Relaxed structures from a DFT study of CH3CHCH adsorbed on N-terminated ε-TaN(10-11)

They can include metastable forms and reference structures, such as a clean host or a free molecule. Learned potentials proposed many of the starting structures, and made any amorphous part.

A slab (C3H5N48Ta48), relaxed in rev-vdW-DF2 with the first 56 atoms held:
104
Lattice="10.7408 0 0 0 10.4199 0 0 0 25" pbc="T T F"
N 3.712 1.023 6
N 9.083 3.628 6
N 3.712 6.233 6
N 9.083 8.838 6
Ta 5.541 0 6.553
Ta 0.17 2.605 6.553
Ta 5.541 5.21 6.553
Ta 0.17 7.815 6.553
Ta 2.224 0 6.961
N 7.594 0.559 6.961
Ta 7.594 2.605 6.961
N 2.224 3.164 6.961
Ta 2.224 5.21 6.961
N 7.594 5.769 6.961
Ta 7.594 7.815 6.961
N 2.224 8.374 6.961
Ta 9.648 0 7.369
Ta 4.277 2.605 7.369
Ta 9.648 5.21 7.369
Ta 4.277 7.815 7.369
N 0.735 1.023 7.922
N 6.106 3.628 7.922
N 0.735 6.233 7.922
N 6.106 8.838 7.922
N 5.292 1.023 8.447
N 10.662 3.628 8.447
N 5.292 6.233 8.447
N 10.662 8.838 8.447
Ta 7.12 0 9
Ta 1.75 2.605 9
Ta 7.12 5.21 9
Ta 1.75 7.815 9
Ta 3.803 0 9.408
N 9.174 0.559 9.408
Ta 9.174 2.605 9.408
N 3.803 3.164 9.408
Ta 3.803 5.21 9.408
N 9.174 5.769 9.408
Ta 9.174 7.815 9.408
N 3.803 8.374 9.408
Ta 0.486 0 9.816
Ta 5.857 2.605 9.816
Ta 0.486 5.21 9.816
Ta 5.857 7.815 9.816
N 2.315 1.023 10.369
N 7.685 3.628 10.369
N 2.315 6.233 10.369
N 7.685 8.838 10.369
N 6.872 1.023 10.894
N 1.501 3.628 10.894
N 6.872 6.233 10.894
N 1.501 8.838 10.894
Ta 8.7 0 11.447
Ta 3.33 2.605 11.447
Ta 8.7 5.21 11.447
Ta 3.33 7.815 11.447
Ta 0.021 2.596 11.849
Ta 5.397 5.189 11.845
N 0.008 5.765 11.849
Ta 0.001 7.806 11.824
N 0.016 0.554 11.858
N 5.383 3.15 11.855
N 5.368 8.365 11.879
Ta 5.391 10.407 11.856
Ta 2.07 0.007 12.27
Ta 7.441 2.599 12.256
Ta 2.066 5.202 12.267
Ta 7.425 7.815 12.276
N 3.902 1.029 12.792
N 9.273 3.626 12.789
N 3.926 6.232 12.814
N 9.277 8.834 12.792
N 8.428 1.007 13.315
N 3.065 3.624 13.349
N 8.418 6.22 13.328
N 3.036 8.833 13.363
Ta 10.359 0.015 13.936
Ta 4.977 2.603 13.933
Ta 10.331 5.235 13.925
Ta 4.96 7.816 13.981
Ta 6.91 5.159 14.238
Ta 6.896 0.013 14.252
N 1.62 0.617 14.297
Ta 1.492 2.628 14.267
N 7.008 3.147 14.316
N 1.602 5.755 14.303
Ta 1.506 7.771 14.328
N 7.002 8.419 14.325
Ta 3.688 0.028 14.633
Ta 9.096 2.63 14.591
Ta 3.728 5.268 14.618
Ta 9.109 7.86 14.602
N 5.404 0.962 15.135
N 5.477 6.133 15.12
N 10.732 3.588 15.161
N 10.738 8.797 15.178
C 3.217 7.524 15.654
C 4.144 8.628 16.053
H 3.187 6.687 16.417
H 5.127 8.302 16.45
H 2.967 0.126 16.559
C 3.583 9.682 17.013
H 4.367 10.179 17.597
H 2.817 9.241 17.666

A slab (C3H5N48Ta48), relaxed in rev-vdW-DF2 with the first 56 atoms held:
104
Lattice="10.7408 0 0 0 10.4199 0 0 0 25" pbc="T T F"
N 3.712 1.023 6
N 9.083 3.628 6
N 3.712 6.233 6
N 9.083 8.838 6
Ta 5.541 0 6.553
Ta 0.17 2.605 6.553
Ta 5.541 5.21 6.553
Ta 0.17 7.815 6.553
Ta 2.224 0 6.961
N 7.594 0.559 6.961
Ta 7.594 2.605 6.961
N 2.224 3.164 6.961
Ta 2.224 5.21 6.961
N 7.594 5.769 6.961
Ta 7.594 7.815 6.961
N 2.224 8.374 6.961
Ta 9.648 0 7.369
Ta 4.277 2.605 7.369
Ta 9.648 5.21 7.369
Ta 4.277 7.815 7.369
N 0.735 1.023 7.922
N 6.106 3.628 7.922
N 0.735 6.233 7.922
N 6.106 8.838 7.922
N 5.292 1.023 8.447
N 10.662 3.628 8.447
N 5.292 6.233 8.447
N 10.662 8.838 8.447
Ta 7.12 0 9
Ta 1.75 2.605 9
Ta 7.12 5.21 9
Ta 1.75 7.815 9
Ta 3.803 0 9.408
N 9.174 0.559 9.408
Ta 9.174 2.605 9.408
N 3.803 3.164 9.408
Ta 3.803 5.21 9.408
N 9.174 5.769 9.408
Ta 9.174 7.815 9.408
N 3.803 8.374 9.408
Ta 0.486 0 9.816
Ta 5.857 2.605 9.816
Ta 0.486 5.21 9.816
Ta 5.857 7.815 9.816
N 2.315 1.023 10.369
N 7.685 3.628 10.369
N 2.315 6.233 10.369
N 7.685 8.838 10.369
N 6.872 1.023 10.894
N 1.501 3.628 10.894
N 6.872 6.233 10.894
N 1.501 8.838 10.894
Ta 8.7 0 11.447
Ta 3.33 2.605 11.447
Ta 8.7 5.21 11.447
Ta 3.33 7.815 11.447
Ta 0.028 2.579 11.845
Ta 5.378 5.211 11.846
Ta 5.384 10.415 11.84
N 0.011 0.54 11.852
N 5.383 3.174 11.861
N 0.007 5.764 11.861
Ta 0.008 7.807 11.861
N 5.384 8.375 11.854
Ta 7.439 2.618 12.274
Ta 2.059 5.208 12.274
Ta 7.438 7.819 12.279
Ta 2.067 10.414 12.258
N 3.904 1.028 12.793
N 9.296 3.615 12.798
N 3.899 6.235 12.795
N 9.247 8.842 12.796
N 8.41 1 13.316
N 3.053 3.607 13.336
N 8.444 6.179 13.345
N 3.038 8.819 13.326
Ta 4.991 2.649 13.942
Ta 10.376 5.19 13.933
Ta 4.976 7.846 13.938
Ta 10.337 10.39 13.919
Ta 1.522 2.557 14.244
Ta 6.852 0.019 14.254
N 1.628 0.552 14.309
N 1.638 5.806 14.347
Ta 1.484 7.83 14.26
N 6.949 8.455 14.273
N 7.04 3.228 14.357
Ta 6.908 5.27 14.44
Ta 3.725 0.047 14.591
Ta 9.104 2.579 14.587
Ta 3.732 5.258 14.603
Ta 9.034 7.721 14.663
N 0.028 3.476 15.145
N 10.737 8.779 15.129
N 5.362 0.991 15.161
N 5.303 6.248 15.203
C 8.087 6.229 16.048
H 9.924 5.037 16.056
C 9.556 6.081 16.147
H 7.545 6.609 16.929
H 0.64 6.603 17.239
C 10.288 6.665 17.357
H 10.036 7.722 17.53
H 10.009 6.1 18.263

A slab (C3H5N48Ta48), relaxed in rev-vdW-DF2 with the first 56 atoms held:
104
Lattice="10.7408 0 0 0 10.4199 0 0 0 25" pbc="T T F"
N 3.712 1.023 6
N 9.083 3.628 6
N 3.712 6.233 6
N 9.083 8.838 6
Ta 5.541 0 6.553
Ta 0.17 2.605 6.553
Ta 5.541 5.21 6.553
Ta 0.17 7.815 6.553
Ta 2.224 0 6.961
N 7.594 0.559 6.961
Ta 7.594 2.605 6.961
N 2.224 3.164 6.961
Ta 2.224 5.21 6.961
N 7.594 5.769 6.961
Ta 7.594 7.815 6.961
N 2.224 8.374 6.961
Ta 9.648 0 7.369
Ta 4.277 2.605 7.369
Ta 9.648 5.21 7.369
Ta 4.277 7.815 7.369
N 0.735 1.023 7.922
N 6.106 3.628 7.922
N 0.735 6.233 7.922
N 6.106 8.838 7.922
N 5.292 1.023 8.447
N 10.662 3.628 8.447
N 5.292 6.233 8.447
N 10.662 8.838 8.447
Ta 7.12 0 9
Ta 1.75 2.605 9
Ta 7.12 5.21 9
Ta 1.75 7.815 9
Ta 3.803 0 9.408
N 9.174 0.559 9.408
Ta 9.174 2.605 9.408
N 3.803 3.164 9.408
Ta 3.803 5.21 9.408
N 9.174 5.769 9.408
Ta 9.174 7.815 9.408
N 3.803 8.374 9.408
Ta 0.486 0 9.816
Ta 5.857 2.605 9.816
Ta 0.486 5.21 9.816
Ta 5.857 7.815 9.816
N 2.315 1.023 10.369
N 7.685 3.628 10.369
N 2.315 6.233 10.369
N 7.685 8.838 10.369
N 6.872 1.023 10.894
N 1.501 3.628 10.894
N 6.872 6.233 10.894
N 1.501 8.838 10.894
Ta 8.7 0 11.447
Ta 3.33 2.605 11.447
Ta 8.7 5.21 11.447
Ta 3.33 7.815 11.447
Ta 0.021 2.596 11.849
Ta 5.397 5.189 11.845
N 0.008 5.765 11.849
Ta 0.001 7.807 11.824
N 0.016 0.554 11.858
N 5.383 3.15 11.855
N 5.368 8.364 11.879
Ta 5.391 10.407 11.856
Ta 2.07 0.007 12.27
Ta 7.441 2.599 12.256
Ta 2.066 5.202 12.267
Ta 7.425 7.815 12.276
N 3.902 1.029 12.792
N 9.273 3.626 12.789
N 3.926 6.232 12.814
N 9.277 8.834 12.792
N 8.428 1.008 13.315
N 3.065 3.624 13.349
N 8.418 6.22 13.328
N 3.036 8.833 13.362
Ta 10.358 0.016 13.936
Ta 4.977 2.603 13.933
Ta 10.331 5.235 13.925
Ta 4.96 7.816 13.981
Ta 6.909 5.159 14.238
Ta 6.895 0.013 14.252
N 1.62 0.616 14.297
Ta 1.492 2.627 14.267
N 7.008 3.147 14.316
N 1.602 5.755 14.303
Ta 1.506 7.771 14.328
N 7.002 8.419 14.325
Ta 3.688 0.028 14.633
Ta 9.096 2.63 14.591
Ta 3.728 5.268 14.618
Ta 9.109 7.86 14.602
N 5.404 0.962 15.135
N 5.477 6.133 15.12
N 10.732 3.588 15.161
N 10.738 8.797 15.178
C 3.216 7.525 15.655
C 4.144 8.629 16.053
H 3.185 6.688 16.417
H 5.127 8.303 16.451
H 2.956 0.119 16.562
C 3.583 9.683 17.014
H 4.367 10.187 17.592
H 2.825 9.238 17.673

A slab (C3H5N48Ta48), relaxed in rev-vdW-DF2 with the first 56 atoms held:
104
Lattice="10.7408 0 0 0 10.4199 0 0 0 25" pbc="T T F"
N 3.712 1.023 6
N 9.083 3.628 6
N 3.712 6.233 6
N 9.083 8.838 6
Ta 5.541 0 6.553
Ta 0.17 2.605 6.553
Ta 5.541 5.21 6.553
Ta 0.17 7.815 6.553
Ta 2.224 0 6.961
N 7.594 0.559 6.961
Ta 7.594 2.605 6.961
N 2.224 3.164 6.961
Ta 2.224 5.21 6.961
N 7.594 5.769 6.961
Ta 7.594 7.815 6.961
N 2.224 8.374 6.961
Ta 9.648 0 7.369
Ta 4.277 2.605 7.369
Ta 9.648 5.21 7.369
Ta 4.277 7.815 7.369
N 0.735 1.023 7.922
N 6.106 3.628 7.922
N 0.735 6.233 7.922
N 6.106 8.838 7.922
N 5.292 1.023 8.447
N 10.662 3.628 8.447
N 5.292 6.233 8.447
N 10.662 8.838 8.447
Ta 7.12 0 9
Ta 1.75 2.605 9
Ta 7.12 5.21 9
Ta 1.75 7.815 9
Ta 3.803 0 9.408
N 9.174 0.559 9.408
Ta 9.174 2.605 9.408
N 3.803 3.164 9.408
Ta 3.803 5.21 9.408
N 9.174 5.769 9.408
Ta 9.174 7.815 9.408
N 3.803 8.374 9.408
Ta 0.486 0 9.816
Ta 5.857 2.605 9.816
Ta 0.486 5.21 9.816
Ta 5.857 7.815 9.816
N 2.315 1.023 10.369
N 7.685 3.628 10.369
N 2.315 6.233 10.369
N 7.685 8.838 10.369
N 6.872 1.023 10.894
N 1.501 3.628 10.894
N 6.872 6.233 10.894
N 1.501 8.838 10.894
Ta 8.7 0 11.447
Ta 3.33 2.605 11.447
Ta 8.7 5.21 11.447
Ta 3.33 7.815 11.447
Ta 5.386 5.202 11.844
Ta 5.38 10.415 11.846
N 0.008 0.555 11.859
Ta 0.009 2.601 11.857
N 5.388 3.161 11.853
N 0.013 5.757 11.858
Ta 0.024 7.798 11.852
N 5.382 8.379 11.86
Ta 7.454 2.613 12.262
Ta 2.067 5.204 12.263
Ta 7.439 7.816 12.273
Ta 2.058 10.417 12.276
N 3.906 1.021 12.798
N 9.263 3.647 12.795
N 3.902 6.233 12.795
N 9.28 8.831 12.795
N 8.42 0.993 13.3
N 3.046 3.603 13.333
N 8.415 6.205 13.328
N 3.043 8.808 13.343
Ta 10.336 0.001 13.924
Ta 4.993 2.618 13.936
Ta 10.352 5.19 13.923
Ta 4.987 7.85 13.936
N 1.63 0.587 14.329
Ta 1.486 2.599 14.262
N 6.992 3.216 14.283
Ta 6.851 5.215 14.256
N 1.63 5.787 14.315
Ta 1.492 7.799 14.264
N 7.03 8.416 14.349
Ta 6.95 0.014 14.424
Ta 3.748 0.038 14.602
Ta 3.727 5.241 14.591
Ta 9.11 7.797 14.592
Ta 9.047 2.526 14.701
N 10.728 3.537 15.143
N 5.36 1.001 15.182
N 5.367 6.19 15.155
N 10.732 8.773 15.163
C 8.419 0.721 16.026
H 9.089 10.394 16.485
C 8.287 1.953 16.769
H 7.28 2.393 16.802
H 10.183 1.903 17.821
C 9.138 2.208 17.992
H 9.143 3.275 18.263
H 8.765 1.643 18.864

A slab (C3H5N48Ta48), relaxed in rev-vdW-DF2 with the first 56 atoms held:
104
Lattice="10.7408 0 0 0 10.4199 0 0 0 25" pbc="T T F"
N 3.712 1.023 6
N 9.083 3.628 6
N 3.712 6.233 6
N 9.083 8.838 6
Ta 5.541 0 6.553
Ta 0.17 2.605 6.553
Ta 5.541 5.21 6.553
Ta 0.17 7.815 6.553
Ta 2.224 0 6.961
N 7.594 0.559 6.961
Ta 7.594 2.605 6.961
N 2.224 3.164 6.961
Ta 2.224 5.21 6.961
N 7.594 5.769 6.961
Ta 7.594 7.815 6.961
N 2.224 8.374 6.961
Ta 9.648 0 7.369
Ta 4.277 2.605 7.369
Ta 9.648 5.21 7.369
Ta 4.277 7.815 7.369
N 0.735 1.023 7.922
N 6.106 3.628 7.922
N 0.735 6.233 7.922
N 6.106 8.838 7.922
N 5.292 1.023 8.447
N 10.662 3.628 8.447
N 5.292 6.233 8.447
N 10.662 8.838 8.447
Ta 7.12 0 9
Ta 1.75 2.605 9
Ta 7.12 5.21 9
Ta 1.75 7.815 9
Ta 3.803 0 9.408
N 9.174 0.559 9.408
Ta 9.174 2.605 9.408
N 3.803 3.164 9.408
Ta 3.803 5.21 9.408
N 9.174 5.769 9.408
Ta 9.174 7.815 9.408
N 3.803 8.374 9.408
Ta 0.486 0 9.816
Ta 5.857 2.605 9.816
Ta 0.486 5.21 9.816
Ta 5.857 7.815 9.816
N 2.315 1.023 10.369
N 7.685 3.628 10.369
N 2.315 6.233 10.369
N 7.685 8.838 10.369
N 6.872 1.023 10.894
N 1.501 3.628 10.894
N 6.872 6.233 10.894
N 1.501 8.838 10.894
Ta 8.7 0 11.447
Ta 3.33 2.605 11.447
Ta 8.7 5.21 11.447
Ta 3.33 7.815 11.447
Ta 5.382 5.205 11.84
Ta 0.026 7.788 11.847
Ta 5.385 0.001 11.856
N 0.006 0.554 11.852
Ta 0.013 2.59 11.859
N 5.382 3.164 11.856
N 0.009 5.747 11.852
N 5.384 8.38 11.86
Ta 7.437 2.607 12.274
Ta 2.064 5.205 12.259
Ta 7.441 7.825 12.275
Ta 2.052 10.415 12.271
N 3.895 1.026 12.798
N 9.251 3.621 12.796
N 3.903 6.238 12.793
N 9.291 8.822 12.808
N 8.432 0.985 13.346
N 3.028 3.607 13.328
N 8.409 6.209 13.317
N 3.055 8.823 13.331
Ta 4.964 2.642 13.934
Ta 10.335 5.188 13.922
Ta 4.987 7.856 13.941
Ta 10.349 10.364 13.986
Ta 1.522 7.77 14.245
Ta 6.878 0.048 14.346
N 1.628 0.588 14.338
Ta 1.472 2.616 14.264
N 6.933 3.238 14.28
Ta 6.848 5.231 14.257
N 1.631 5.765 14.309
N 7.027 8.442 14.346
Ta 3.728 0.045 14.6
Ta 3.723 5.252 14.591
Ta 9.116 7.77 14.602
Ta 8.982 2.577 14.68
N 10.739 3.58 15.128
N 5.314 1.035 15.192
N 5.359 6.202 15.162
N 0.033 8.656 15.166
C 9.693 0.855 15.818
C 8.258 1.007 16.166
H 7.699 0.099 16.509
H 10.426 1.023 16.626
H 8.316 3.179 16.725
C 7.966 2.171 17.113
H 6.89 2.3 17.294
H 8.527 2.074 18.058
